Computed properties of Ra2HgSeO6 (Fm-3m)

This crystal was built from Ra2ZnTeO6 (Fm-3m; itself a constructed crystal) by replacing Te by Se, then replacing Zn by Hg.

We optimised the atoms and lattice with plane-wave r2SCAN in our DFT code, keeping the symmetry. For comparison we relaxed it with PBEsol (our DFT code) and the hybrid HISS+SOC (our DFT code).

Computing times, on virtual CPUs of a shared AMD EPYC server
Method | k-points | One run
r2SCAN (our DFT code) | 7×7×7 | 24 s on 1 CPU
r2SCAN (VASP) | 7×7×7 | not given
PBEsol (our DFT code) | 7×7×7 | 36 s on 1 CPU
LAK (VASP) | 7×7×7 | not given
MGGAC (VASP) | 7×7×7 | not given
HISS+SOC (our DFT code) | 7×7×7 | 7.4 min on 16 CPUs
HSE06 (our DFT code) | 7×7×7 | 33 s on 12 CPUs
One run is the wall time to compute the 10-atom cell from scratch, at fixed geometry with those k-points, plus any analysis of its bands, orbitals and charges, which differs between methods.

r2SCAN: This metal's phonons change too much with the k-mesh or smearing to give. HISS is a doubly range-separated hybrid on PBE, with exact exchange only at middle range. The density of states is a broadened average over interpolated bands, and can be 20% or more from the value at the Fermi level itself.

The crystal is cubic (Fm-3m). Its primitive cell in fractional coordinates:
a, b, c = 5.932, 5.932, 5.932 Å; α, β, γ = 60°, 60°, 60°
O 0.7192 0.2808 0.2808
O 0.2808 0.7192 0.7192
O 0.2808 0.7192 0.2808
O 0.7192 0.2808 0.7192
O 0.2808 0.2808 0.7192
O 0.7192 0.7192 0.2808
Hg 0 0 0
Se 0.5 0.5 0.5
Ra 0.25 0.25 0.25
Ra 0.75 0.75 0.75

At 0 K, r2SCAN finds no imaginary vibration at the zone centre, though PBEsol finds it unstable, with imaginary vibration at the zone centre (down to 45i cm⁻¹).

Property | r2SCAN | PBEsol | HISS+SOC
Formation energy (eV/atom) | −1.594 | −1.527 | n/a
Volume per atom (Å³) | 14.76 | 14.52 | 14.26
Bulk modulus (GPa) | n/a | 111 | n/a
Density of states at E_F (states/eV per atom) | 0.60 | 0.66 | n/a
Shear modulus (GPa) | n/a | 23 | n/a

It has no band gap in r2SCAN, and the states at the Fermi level are mainly O p. The machine-learned potential PET-MAD-S 1.6 disagrees on the shear modulus, giving 43 GPa.